Relaxed point defects in GaAl3O6 (P-1)

Each is one defect in a periodic cell, named by the atoms that it adds and removes. Nearby atoms may have rearranged, and its site needn't be the most stable one. Unless it was free, the lattice is the bulk crystal's, which may come from another functional.

One O vacancy (Al36Ga12O71, charge +2), loosely relaxed in r2SCAN:
119
Lattice="-4.2164 7.3275 5.7724 -11.3399 -0.0012 -0.0014 2.9053 -2.9344 11.5453" pbc="T T T"
Al -1.384 0.015 1.838
Al -6.925 0.012 1.861
O -11.502 1.449 1.884
O -5.793 1.46 1.916
O -8.293 1.471 2.018
O -2.658 1.485 2.024
O -7.209 -0.045 3.734
O -1.556 -0.004 3.733
O -9.707 -0.047 3.778
O -7.09 2.895 3.754
O -12.829 2.962 3.774
O -4.031 0.01 3.856
Al -8.539 1.4 3.912
Al -2.857 1.464 3.947
O -9.677 2.914 3.902
Al -8.351 4.192 3.926
Al -2.932 4.396 3.87
O -4.034 2.933 3.958
Ga -5.619 -0.019 4.744
Ga 0.036 0.001 4.704
Al -11.268 2.964 4.679
Ga -5.691 5.864 4.73
Al -5.589 2.905 4.751
Ga -12.197 5.844 5.367
O -11.317 1.535 5.717
O -5.71 4.343 5.746
O -8.456 4.45 5.722
O -8.442 7.262 5.73
O -8.43 -1.416 5.784
O -2.742 -1.405 5.779
O -8.397 1.396 5.754
O -2.72 1.425 5.794
O -5.681 1.498 5.77
O -11.262 4.348 5.762
O -2.662 4.54 5.794
O -14.003 7.194 5.801
Al -8.439 -0.002 6.82
Al -2.787 0.003 6.823
Ga -8.456 2.916 6.788
Ga -2.77 2.946 6.808
Al -8.488 5.852 6.789
Al -14.245 5.864 6.973
Al -5.551 -1.465 7.624
Al 0.15 -1.422 7.57
O -10.018 0.012 7.596
O -4.353 -0.007 7.631
Al -11.206 1.464 7.58
Al -5.532 1.455 7.612
O -4.392 2.962 7.647
Al -11.156 4.359 7.644
Al -5.612 4.39 7.614
O -10.019 5.85 7.641
O -4.465 5.864 7.647
O -1.233 -0.015 7.75
O -10.028 2.911 7.7
O -12.566 5.842 7.656
O -6.971 5.851 7.744
O -6.915 -0.023 7.771
O -6.89 2.945 7.789
O -12.525 2.954 7.784
O 0.02 -1.401 9.539
O -11.431 1.465 9.497
O -5.755 1.458 9.502
O -11.388 4.419 9.548
O -5.737 4.407 9.54
O -5.715 -1.479 9.561
O -8.241 1.454 9.63
O -2.589 1.485 9.592
O -2.612 4.413 9.639
O -8.255 -1.467 9.724
O -2.555 -1.462 9.692
Al -7.066 0 9.702
Al -1.417 0.057 9.682
Al -7.1 2.933 9.707
Al -1.424 2.942 9.69
O -8.283 4.392 9.709
Al -12.737 5.837 9.723
Al -7.107 5.857 9.697
Al -4.149 -1.514 10.453
Al 1.534 -1.432 10.522
Ga -9.85 1.477 10.491
Ga -4.18 1.451 10.493
Al -9.849 4.393 10.508
Al -4.188 4.396 10.46
O -4.156 -2.905 11.535
O 1.409 -2.871 11.519
O -4.206 -0.086 11.504
O -9.886 -0.03 11.544
O -1.296 0.062 11.537
O -1.318 2.889 11.54
O -9.907 2.981 11.542
O -4.247 2.986 11.51
O -9.894 5.798 11.547
O -4.221 5.805 11.509
O -6.939 0.045 11.561
O -6.959 2.875 11.558
Ga -6.978 -1.473 12.579
Ga -1.31 -1.461 12.557
Al -7.03 1.461 12.584
Al -1.361 1.476 12.575
Ga -12.708 4.394 12.587
Ga -7.033 4.406 12.563
Al -4.047 -0.039 13.34
Al -4.152 2.932 13.35
Al -9.761 0.012 13.389
O -8.576 1.476 13.422
O -2.95 1.473 13.377
Al -9.763 2.929 13.391
O 0.172 1.448 13.521
O -8.601 4.384 13.501
O -2.98 4.389 13.474
O -5.524 1.487 13.592
O -11.118 4.41 13.561
O -5.48 4.376 13.625
O -10.084 2.914 15.276
O -4.452 2.917 15.323
O -1.199 2.93 15.387
Al -11.365 4.397 15.428
Al -5.441 4.599 15.482

One O vacancy (Al36Ga12O71), relaxed in r2SCAN:
119
Lattice="-4.2164 7.3275 5.7724 -11.3399 -0.0012 -0.0014 2.9053 -2.9344 11.5453" pbc="T T T"
Al -7.013 -0.028 1.807
Al -1.329 -0.008 1.825
O -11.523 1.464 1.904
O -5.852 1.457 1.927
O -8.34 1.482 2.031
O -2.662 1.474 2.024
O -7.228 -0.019 3.737
O -1.544 -0.019 3.732
O -4.03 0.001 3.84
O -12.835 2.935 3.774
O -7.164 2.939 3.779
O -9.713 -0.016 3.86
Al -8.551 1.435 3.937
Al -2.866 1.471 3.932
O -9.724 2.909 3.942
O -4.047 2.934 3.915
Al -8.506 4.313 3.949
Al -2.829 4.406 3.936
Ga -5.636 -0.006 4.709
Ga 0.026 0.003 4.738
Al -5.612 2.927 4.714
Al -11.308 2.963 4.737
Ga -5.641 5.858 4.708
O -5.685 1.514 5.745
O -5.698 4.343 5.741
O -11.341 4.381 5.744
O -8.434 -1.423 5.796
O -2.744 -1.406 5.776
O -8.413 1.406 5.789
O -2.741 1.409 5.784
O -11.361 1.527 5.76
O -2.757 4.44 5.784
O -8.436 4.454 5.781
O -14.088 7.283 5.786
O -8.428 7.272 5.789
Al -8.469 -0.007 6.826
Al -2.8 -0.001 6.822
Ga -8.474 2.927 6.818
Ga -2.796 2.93 6.814
Al -14.116 5.858 6.801
Al -8.471 5.859 6.834
Al -5.559 -1.459 7.608
Al 0.106 -1.447 7.615
O -10.046 0.002 7.619
O -4.373 0.001 7.609
Al -11.23 1.472 7.61
Al -5.556 1.461 7.598
Al -11.234 4.412 7.582
Al -5.551 4.405 7.601
O -10.029 5.857 7.647
O -4.364 5.86 7.593
O -10.07 2.935 7.697
O -4.403 2.93 7.679
O -6.929 -0.014 7.758
O -1.266 -0.018 7.772
O -6.886 2.948 7.795
O -1.217 2.944 7.805
O -12.602 5.843 7.772
O -6.926 5.844 7.755
O -5.713 -1.446 9.548
O -5.767 1.452 9.504
O -0.102 1.453 9.52
O -5.718 4.412 9.545
O -0.048 -1.445 9.559
O -8.254 1.461 9.617
O -2.589 1.477 9.632
O -11.4 4.403 9.557
O -8.266 -1.475 9.69
O -2.603 -1.445 9.724
Al -7.088 -0.012 9.694
Al -1.429 0.023 9.717
Al -7.095 2.933 9.696
Al -1.423 2.944 9.718
O -8.276 4.396 9.7
O -2.616 4.392 9.709
Al -12.764 5.845 9.705
Al -7.089 5.859 9.693
Al -4.19 -1.498 10.513
Al 1.509 -1.465 10.489
Ga -9.853 1.466 10.504
Ga -4.193 1.454 10.503
Al -9.857 4.396 10.487
Al -4.188 4.394 10.496
O -4.226 -2.919 11.518
O 1.419 -2.885 11.512
O -9.898 -0.058 11.524
O -4.24 -0.062 11.541
O -6.963 0.054 11.548
O -6.96 2.876 11.547
O -9.906 2.986 11.53
O -4.257 2.98 11.537
O -9.898 5.81 11.523
O -4.242 5.803 11.542
O -1.308 0.062 11.575
O -1.309 2.879 11.58
Ga -7.015 -1.463 12.583
Ga -1.346 -1.461 12.6
Al -7.031 1.462 12.577
Al -1.357 1.469 12.623
Ga -12.696 4.395 12.615
Ga -7.03 4.402 12.562
Al -9.777 -0.002 13.382
Al -4.103 -0.02 13.386
O -8.592 1.46 13.374
O -2.949 1.47 13.409
Al -9.777 2.927 13.396
Al -4.144 2.925 13.384
O 0.196 1.444 13.535
O -8.614 4.401 13.455
O -2.976 4.387 13.488
O -5.525 1.473 13.572
O -11.098 4.414 13.575
O -5.477 4.393 13.61
O -9.948 2.913 15.283
O -4.405 2.917 15.317
O -1.126 2.927 15.386
Al -11.264 4.38 15.486
Al -5.6 4.478 15.505
Ga -8.074 2.926 16.088

One O vacancy (Al36Ga12O71, charge +1, atomic moments summing to 0.6 μB), relaxed in r2SCAN:
119
Lattice="-4.2164 7.3275 5.7724 -11.3399 -0.0012 -0.0014 2.9053 -2.9344 11.5453" pbc="T T T"
Al -7.004 -0.032 1.823
Al -1.331 -0.008 1.826
O -5.838 1.437 1.902
O -11.515 1.464 1.907
O -8.322 1.474 2.024
O -2.659 1.469 2.017
O -7.215 -0.032 3.737
O -1.544 -0.023 3.728
O -9.709 -0.025 3.844
O -4.03 -0.006 3.837
O -12.832 2.935 3.771
O -7.119 2.905 3.764
Al -8.542 1.408 3.929
Al -2.862 1.457 3.93
O -9.697 2.913 3.928
O -4.043 2.921 3.911
Al -8.397 4.228 3.939
Al -2.866 4.388 3.931
Ga -5.626 -0.02 4.724
Ga 0.03 -0.008 4.727
Al -11.291 2.93 4.705
Al -5.59 2.907 4.73
Ga -11.261 5.857 4.658
Ga -5.646 5.858 4.72
O -11.347 1.518 5.746
O -5.709 4.335 5.736
O -11.338 4.352 5.73
O -8.457 4.457 5.744
O -8.428 -1.421 5.792
O -2.744 -1.411 5.778
O -8.4 1.408 5.776
O -2.735 1.406 5.782
O -5.674 1.499 5.755
O -2.755 4.442 5.778
O -14.084 7.276 5.784
O -8.443 7.26 5.754
Al -8.454 -0.003 6.82
Al -2.793 -0.003 6.821
Ga -8.47 2.927 6.809
Ga -2.793 2.928 6.812
Al -14.129 5.854 6.81
Al -8.469 5.854 6.818
Al -5.554 -1.462 7.618
Al 0.133 -1.431 7.596
O -10.032 0.012 7.608
O -4.359 -0.008 7.624
Al -11.222 1.473 7.598
Al -5.548 1.454 7.603
Al -11.23 4.403 7.599
Al -5.556 4.399 7.601
O -10.034 5.85 7.613
O -4.374 5.859 7.59
O -10.066 2.939 7.682
O -4.402 2.93 7.674
O -6.933 5.842 7.743
O -6.919 -0.015 7.76
O -1.252 -0.017 7.767
O -12.548 2.947 7.794
O -6.888 2.95 7.788
O -12.593 5.84 7.756
O -11.435 1.461 9.511
O -5.764 1.456 9.505
O -5.72 4.411 9.541
O -5.71 -1.451 9.551
O -0.003 -1.413 9.552
O -8.25 1.463 9.614
O -2.587 1.483 9.623
O -11.394 4.405 9.553
O -8.258 -1.464 9.692
O -2.574 -1.454 9.718
Al -7.078 -0.001 9.696
Al -1.421 0.048 9.706
Al -7.095 2.935 9.695
Al -1.421 2.947 9.713
O -8.278 4.394 9.694
O -2.613 4.392 9.699
Al -12.761 5.839 9.705
Al -7.09 5.852 9.691
Al -4.171 -1.472 10.482
Al 1.535 -1.446 10.507
Ga -9.848 1.47 10.496
Ga -4.189 1.465 10.497
Al -9.853 4.393 10.489
Al -4.188 4.393 10.487
O -4.221 -2.898 11.505
O 1.412 -2.878 11.51
O -4.228 -0.057 11.528
O -9.883 -0.042 11.537
O -9.9 2.984 11.532
O -4.26 2.984 11.534
O -9.885 5.797 11.537
O -4.238 5.799 11.536
O -6.957 0.057 11.555
O -1.299 0.06 11.565
O -6.963 2.877 11.551
O -1.306 2.88 11.573
Ga -7.005 -1.465 12.582
Ga -1.331 -1.467 12.584
Al -7.031 1.464 12.584
Al -1.357 1.47 12.613
Ga -12.697 4.396 12.607
Ga -7.03 4.402 12.566
Al -9.772 0.001 13.389
Al -4.07 -0.042 13.364
O -8.58 1.475 13.416
O -2.952 1.466 13.401
Al -9.79 2.924 13.382
Al -4.145 2.927 13.374
O 0.192 1.447 13.536
O -8.601 4.38 13.499
O -2.977 4.388 13.486
O -5.531 1.488 13.594
O -11.1 4.41 13.577
O -5.479 4.386 13.629
O -10.001 2.912 15.283
O -4.426 2.917 15.326
O -1.146 2.924 15.382
Al -11.302 4.394 15.482
Al -5.483 4.564 15.499

One interstitial O atom (Al36Ga12O73, charge -2), loosely relaxed in r2SCAN:
121
Lattice="-4.2164 7.3275 5.7724 -11.3399 -0.0012 -0.0014 2.9053 -2.9344 11.5453" pbc="T T T"
O -9.843 0.003 0.059
Ga -9.936 1.534 1.218
Al -1.413 -0.1 1.808
Al -6.999 0 1.807
O -11.62 1.227 1.802
O -5.831 1.461 1.884
O -2.697 1.414 2.039
O -8.28 1.483 2.09
O -10.571 3.138 2.631
O -7.162 -0.053 3.718
O -12.86 2.945 3.731
O -1.549 -0.056 3.755
O -9.657 0.01 3.85
O -7.029 2.939 3.767
O -4.02 -0.024 3.857
Al -2.835 1.464 3.907
O -4.019 2.921 3.916
Al -2.851 4.393 3.888
Al -8.4 1.413 4.013
Al -8.44 4.418 3.972
Al -11.123 2.954 4.447
O -9.331 2.897 4.555
Ga -5.604 0.014 4.741
Ga 0.055 0.012 4.702
Al -5.549 2.92 4.732
Ga -5.632 5.817 4.713
Ga -11.305 5.867 4.678
O -11.334 1.565 5.647
O -11.325 4.321 5.64
O -8.414 -1.453 5.763
O -2.75 -1.435 5.808
O -8.164 1.256 5.836
O -2.733 1.395 5.774
O -5.593 1.52 5.77
O -5.61 4.316 5.764
O -2.729 4.46 5.764
O -8.209 4.59 5.804
O -8.443 7.308 5.77
Ga -8.493 2.927 6.572
Al -2.798 -0.009 6.823
Ga -2.789 2.934 6.776
Al -14.159 5.88 6.796
Al -8.448 5.922 6.849
Al -8.429 -0.081 6.869
Al -11.185 1.485 7.539
Al -11.222 4.388 7.502
Al 0.104 -1.462 7.584
Al -5.566 -1.441 7.627
O -10.042 -0.01 7.559
O -4.369 0.001 7.625
Al -5.576 1.463 7.623
O -10.033 2.945 7.587
Al -5.573 4.348 7.618
O -4.386 5.798 7.611
O -10.044 5.856 7.573
O -1.242 -0.009 7.734
O -4.378 2.909 7.704
O -12.598 5.857 7.717
O -6.915 -0.049 7.824
O -12.533 2.937 7.755
O -6.911 2.924 7.782
O -6.93 5.837 7.799
O -0.05 -1.448 9.529
O -5.769 1.445 9.518
O -11.395 1.459 9.493
O -11.4 4.434 9.461
O -5.713 -1.462 9.569
O -2.58 1.462 9.578
O -5.725 4.383 9.557
O -8.295 -1.467 9.723
O -2.608 -1.455 9.67
Al -1.393 0.012 9.67
O -8.276 1.45 9.694
Al -7.113 2.898 9.74
Al -1.397 2.925 9.66
O -8.268 4.389 9.741
O -2.603 4.395 9.653
Al -12.746 5.839 9.662
Al -7.073 5.84 9.734
Al -7.102 -0.01 9.777
Al -9.886 4.461 10.421
Al -4.172 -1.458 10.492
Al 1.471 -1.5 10.514
Ga -4.176 1.464 10.492
Al -4.171 4.393 10.463
Ga -9.834 1.483 10.673
O -4.216 -2.885 11.503
O -4.208 -0.05 11.529
O -1.316 0.071 11.521
O -1.374 2.871 11.511
O -4.213 2.99 11.507
O -10.142 3.119 11.454
O -9.915 5.831 11.528
O -4.216 5.806 11.497
O -9.963 -0.124 11.565
O -6.953 0.033 11.593
O -6.911 2.801 11.614
Ga -1.315 -1.43 12.573
Al -1.368 1.472 12.563
Ga -7.043 4.34 12.577
Ga -12.704 4.364 12.56
Al -7.104 1.358 12.794
O -8.856 1.673 12.913
Al -9.919 3.016 13.305
Al -9.526 -0.024 13.41
Al -4.079 0.008 13.395
O -2.913 1.478 13.375
Al -4.122 2.918 13.358
O -8.657 4.42 13.436
O -2.957 4.397 13.447
O 0.086 1.547 13.545
O -5.415 1.453 13.573
O -5.439 4.416 13.56
O -11.152 4.454 13.593
O -9.981 2.932 15.247
O -4.29 2.941 15.26
O -6.78 2.916 15.361
O -1.11 2.95 15.445
Al -11.31 4.422 15.534
Al -5.634 4.41 15.463
O -2.871 4.381 17.268

One interstitial O atom (Al36Ga12O73), loosely relaxed in r2SCAN:
121
Lattice="-4.2164 7.3275 5.7724 -11.3399 -0.0012 -0.0014 2.9053 -2.9344 11.5453" pbc="T T T"
Al -6.999 -0.018 1.8
Al -1.358 -0.031 1.829
O -11.572 1.424 1.894
O -5.861 1.456 1.893
O -8.34 1.487 2.048
O -2.702 1.457 2.019
O -10.511 3.518 3.011
O -7.183 -0.038 3.723
O -1.553 -0.029 3.736
O -9.676 -0.007 3.841
O -4.033 -0.025 3.847
O -7.117 2.934 3.778
O -1.59 2.922 3.76
Al -8.425 1.381 3.938
Al -2.891 1.458 3.928
O -4.081 2.913 3.926
Al -2.896 4.375 3.914
Al -8.428 4.453 3.951
O -9.543 2.879 4.151
Al -11.357 2.965 4.631
Ga -5.613 -0.017 4.742
Ga 0.046 0.007 4.7
Al -5.617 2.917 4.746
Ga -5.607 5.844 4.744
Ga -11.284 5.862 4.674
O -11.364 1.548 5.695
O -11.344 4.346 5.712
O -8.41 -1.412 5.766
O -2.754 -1.436 5.793
O -8.371 1.402 5.789
O -2.762 1.393 5.783
O -5.683 1.499 5.771
O -5.669 4.329 5.775
O -2.755 4.438 5.775
O -8.363 4.467 5.796
O -14.08 7.267 5.793
O -8.405 7.282 5.776
Al -8.459 -0.012 6.825
Al -2.803 -0.019 6.82
Ga -8.447 2.936 6.813
Ga -2.804 2.918 6.804
Al -14.137 5.846 6.815
Al -8.453 5.877 6.824
Al -5.562 -1.465 7.616
Al 0.11 -1.457 7.587
O -10.047 0.006 7.581
O -4.374 -0.014 7.621
Al -5.561 1.447 7.626
Al -11.224 1.47 7.565
Al -11.224 4.397 7.569
Al -5.556 4.38 7.629
O -4.37 5.843 7.618
O -10.035 5.853 7.59
O -1.255 -0.011 7.739
O -10.062 2.933 7.656
O -4.395 2.914 7.703
O -12.59 5.847 7.742
O -6.931 -0.027 7.775
O -12.548 2.944 7.772
O -6.881 2.928 7.823
O -6.923 5.836 7.771
O -0.054 -1.454 9.528
O -5.769 1.434 9.526
O -11.435 1.452 9.483
O -11.391 4.413 9.517
O -5.726 -1.463 9.556
O -8.259 1.448 9.643
O -2.588 1.466 9.596
O -5.72 4.395 9.562
O -8.277 -1.475 9.711
O -2.608 -1.459 9.679
Al -7.095 -0.014 9.739
Al -1.421 0.004 9.675
Al -1.419 2.928 9.679
O -8.267 4.375 9.716
O -2.605 4.393 9.675
Al -12.754 5.833 9.682
Al -7.082 5.838 9.714
Al -7.093 2.904 9.75
Al -4.18 -1.465 10.482
Al 1.478 -1.491 10.475
Ga -9.864 1.453 10.51
Ga -4.179 1.462 10.501
Al -9.86 4.4 10.465
Al -4.173 4.397 10.481
O -4.231 -2.89 11.501
O 1.423 -2.897 11.523
O -9.961 -0.088 11.501
O -4.225 -0.059 11.526
O -1.318 0.056 11.527
O -1.309 2.882 11.53
O -9.971 3.001 11.495
O -4.22 2.988 11.517
O -9.905 5.794 11.531
O -4.218 5.816 11.506
O -6.969 0.041 11.598
O -6.952 2.819 11.613
Ga -7.039 -1.481 12.614
Ga -1.359 -1.455 12.562
Al -1.364 1.466 12.56
Ga -12.688 4.397 12.562
Ga -7.021 4.366 12.593
Al -7.029 1.408 12.719
O -8.755 1.492 13.181
Al -9.847 -0.031 13.347
Al -9.847 2.955 13.344
Al -4.09 0.009 13.38
O -2.91 1.47 13.374
Al -4.088 2.932 13.365
O -2.939 4.408 13.448
O 0.132 1.445 13.526
O -8.631 4.385 13.461
O -5.411 1.462 13.558
O -11.118 4.41 13.574
O -5.421 4.411 13.564
O -9.98 2.893 15.256
O -4.267 2.935 15.283
O -1.118 2.927 15.403
O -6.746 2.951 15.397
Al -11.308 4.394 15.489
Al -5.622 4.425 15.469

One interstitial O atom (Al36Ga12O73, charge -1, atomic moments summing to 0.9 μB), loosely relaxed in r2SCAN:
121
Lattice="-4.2164 7.3275 5.7724 -11.3399 -0.0012 -0.0014 2.9053 -2.9344 11.5453" pbc="T T T"
Al -6.996 -0.015 1.803
Al -1.347 -0.034 1.823
O -11.562 1.411 1.883
O -5.847 1.452 1.882
O -2.685 1.455 2.018
O -8.323 1.483 2.066
O -10.598 3.628 2.859
O -7.168 -0.041 3.723
O -1.534 -0.029 3.738
O -12.893 2.928 3.74
O -4.014 -0.015 3.842
O -7.06 2.927 3.766
O -9.657 -0.013 3.857
Al -2.852 1.468 3.923
O -4.048 2.914 3.924
Al -2.871 4.377 3.902
Al -8.414 1.394 3.993
Al -8.482 4.396 3.954
O -9.429 2.831 4.356
Al -11.219 2.978 4.524
Ga -5.597 0.009 4.736
Ga 0.064 0.019 4.713
Al -5.584 2.923 4.742
Ga -5.62 5.832 4.729
Ga -11.285 5.855 4.662
O -11.362 1.566 5.676
O -11.335 4.338 5.682
O -8.4 -1.44 5.771
O -2.745 -1.43 5.793
O -8.239 1.313 5.841
O -2.747 1.393 5.779
O -5.625 1.513 5.776
O -5.633 4.328 5.776
O -2.739 4.446 5.767
O -8.296 4.504 5.805
O -14.071 7.28 5.795
O -8.394 7.289 5.777
Ga -8.444 2.916 6.722
Al -2.794 -0.013 6.82
Ga -2.786 2.924 6.789
Al -14.133 5.853 6.806
Al -8.438 5.888 6.833
Al -8.434 -0.063 6.863
Al -11.201 1.477 7.546
Al -11.212 4.391 7.532
Al -5.556 -1.453 7.617
Al 0.107 -1.466 7.581
O -10.041 -0.009 7.574
O -4.362 -0.009 7.627
Al -5.552 1.457 7.629
O -10.038 2.934 7.625
Al -5.55 4.377 7.627
O -4.359 5.842 7.619
O -10.027 5.854 7.584
O -1.245 -0.013 7.734
O -4.376 2.92 7.705
O -12.585 5.853 7.729
O -6.908 -0.047 7.808
O -12.535 2.942 7.764
O -6.881 2.928 7.813
O -6.906 5.846 7.777
O -0.052 -1.464 9.517
O -5.76 1.438 9.528
O -11.413 1.452 9.481
O -11.389 4.427 9.485
O -5.712 -1.473 9.563
O -2.58 1.461 9.588
O -5.711 4.396 9.56
O -8.272 -1.474 9.708
O -2.6 -1.462 9.674
Al -1.405 0.003 9.668
O -8.257 1.447 9.667
Al -7.093 2.904 9.748
Al -1.403 2.923 9.665
O -8.255 4.389 9.719
O -2.595 4.39 9.668
Al -12.742 5.832 9.676
Al -7.064 5.848 9.714
Al -7.085 -0.012 9.76
Al -9.863 4.442 10.429
Al -4.166 -1.47 10.487
Al 1.479 -1.506 10.463
Ga -4.17 1.459 10.505
Al -4.163 4.396 10.474
Ga -9.848 1.465 10.575
O -4.226 -2.896 11.5
O 1.428 -2.91 11.515
O -10 -0.123 11.491
O -4.217 -0.063 11.527
O -1.326 0.054 11.519
O -1.333 2.867 11.517
O -4.21 2.989 11.514
O -10.058 3.068 11.453
O -9.896 5.819 11.523
O -4.212 5.811 11.502
O -6.961 0.04 11.607
O -6.932 2.814 11.615
Ga -7.015 -1.47 12.639
Ga -1.341 -1.451 12.564
Al -1.373 1.459 12.553
Ga -12.699 4.369 12.557
Ga -7.022 4.361 12.58
Al -7.074 1.399 12.764
O -8.863 1.555 12.94
Al -9.811 -0.017 13.34
Al -9.883 2.987 13.302
Al -4.086 0.006 13.392
O -2.908 1.469 13.372
Al -4.107 2.914 13.37
O -8.64 4.394 13.437
O 0.105 1.456 13.528
O -2.944 4.396 13.452
O -5.402 1.455 13.551
O -11.13 4.422 13.572
O -5.425 4.41 13.557
O -9.974 2.898 15.23
O -4.277 2.928 15.277
O -1.112 2.931 15.414
O -6.745 2.957 15.4
Al -11.302 4.397 15.493
Al -5.615 4.411 15.469

One interstitial Ga atom (Al36Ga13O72, charge +3), loosely relaxed in r2SCAN:
121
Lattice="-4.2164 7.3275 5.7724 -11.3399 -0.0012 -0.0014 2.9053 -2.9344 11.5453" pbc="T T T"
Al -1.265 0.003 1.823
Al -6.984 -0.027 1.893
O -11.46 1.471 1.917
O -5.792 1.427 1.983
O -2.6 1.485 2.045
O -8.288 1.484 2.062
O -1.476 -0.003 3.724
O -7.203 -0.042 3.774
O -3.991 -0.02 3.798
O -12.812 2.961 3.772
O -7.159 2.973 3.763
O -9.698 0.021 3.859
Al -2.845 1.46 3.942
O -4.039 2.908 3.922
O -9.705 2.952 3.93
Al -2.871 4.364 3.944
Al -8.537 1.472 3.958
Al -8.491 4.367 3.98
Ga -5.58 -0.047 4.687
Al -11.28 2.93 4.715
Al -5.612 2.898 4.722
Ga 0.067 0.022 4.778
Ga -5.589 5.832 4.762
Ga -11.385 5.875 4.835
O -2.696 -1.413 5.706
O -5.669 1.458 5.73
O -8.371 -1.4 5.789
O -8.409 1.437 5.805
O -2.711 1.355 5.783
O -11.314 1.549 5.793
O -11.322 4.331 5.772
O -5.67 4.303 5.76
O -2.725 4.421 5.78
O -8.446 4.461 5.814
O -14.047 7.234 5.783
O -8.374 7.271 5.88
Al -2.742 -0.064 6.83
Al -8.462 0.012 6.823
Ga -8.494 2.939 6.845
Ga -2.787 2.886 6.788
Al -14.134 5.823 6.821
Al -8.463 5.847 6.888
Al 0.145 -1.427 7.644
O -4.36 -0.081 7.564
Al -5.511 1.432 7.573
Al -11.227 1.475 7.646
Al -11.298 4.396 7.597
Al -5.52 4.368 7.596
O -4.359 5.836 7.611
Al -5.61 -1.439 7.674
O -10.014 0.028 7.652
O -4.382 2.889 7.673
O -10.035 5.817 7.706
O -6.901 -0.043 7.755
O -1.232 -0.025 7.802
O -6.873 2.915 7.79
O -1.228 2.922 7.804
O -10.05 2.981 7.836
O -6.895 5.814 7.767
O -12.603 5.852 7.756
O -5.723 1.429 9.522
O -11.439 1.459 9.541
O -11.557 4.412 9.512
O -5.653 -1.486 9.55
O 0.019 -1.416 9.619
O -2.594 1.45 9.65
Al -6.983 2.863 9.642
O -5.719 4.374 9.554
Al -6.948 5.934 9.623
O -8.225 -1.492 9.68
Al -7.059 -0.045 9.691
Al -1.405 0.016 9.741
O -8.188 1.449 9.677
Al -1.508 2.94 9.713
O -8.255 4.349 9.734
O -2.67 4.405 9.726
Al -12.822 5.864 9.71
O -2.549 -1.483 9.76
Al -10.007 4.306 10.208
Al -4.131 -1.461 10.543
Al 1.571 -1.466 10.521
Ga -9.836 1.431 10.472
Ga -4.164 1.468 10.562
Al -4.22 4.409 10.557
O -9.845 3.035 11.449
O -9.77 5.645 11.444
O 1.478 -2.889 11.533
O -6.907 -0.051 11.518
O -9.84 -0.047 11.544
O -4.2 -2.867 11.592
O -4.219 -0.055 11.589
O -1.288 0.047 11.599
O -1.282 2.884 11.57
O -4.262 2.987 11.585
Ga -8.072 4.544 11.649
O -4.217 5.833 11.574
O -7.009 2.946 11.675
Al -7.06 1.342 12.476
Ga -6.947 -1.534 12.613
Al -1.361 1.47 12.606
Ga -12.668 4.412 12.582
Ga -1.288 -1.457 12.652
Al -3.999 -0.08 13.414
Al -9.743 -0.025 13.394
O -8.582 1.5 13.35
O -2.946 1.459 13.405
Al -9.89 2.862 13.369
Al -4.036 2.968 13.424
O -8.554 4.316 13.444
O 0.198 1.455 13.524
O -2.899 4.421 13.501
O -5.666 1.665 13.58
O -11.051 4.402 13.554
Ga -6.876 3.515 13.68
O -5.332 4.438 13.709
O -9.962 2.911 15.271
O -4.295 2.901 15.351
O -1.109 2.906 15.384
O -6.836 3.013 15.47
Al -11.298 4.363 15.497
Al -5.429 4.508 15.644
